Relaxed surfaces of NbCrN (P4/nmm)

Miller indices refer to the conventional cell with roughly a = 3.0 Å, c = 7.3 Å. A slab's termination, or an adsorbate's site, needn't be the most stable one. Unless it was free, the lattice is the bulk crystal's, which may come from another functional.

A (001) slab (4 Cr, 4 N and 4 Nb atoms, net moment 0.1 μB), relaxed in r2SCAN:
12
Lattice="3.0269 0 0 0 3.0269 0 0 0 27.5696" pbc="T T F"
N 2.27 2.27 7.392
Nb 0.757 0.757 7.73
Cr 2.27 2.27 9.443
Cr 0.757 0.757 10.746
Nb 2.27 2.27 12.49
N 0.757 0.757 12.772
N 2.27 2.27 14.797
Nb 0.757 0.757 15.079
Cr 2.27 2.27 16.823
Cr 0.757 0.757 18.127
Nb 2.27 2.27 19.839
N 0.757 0.757 20.177
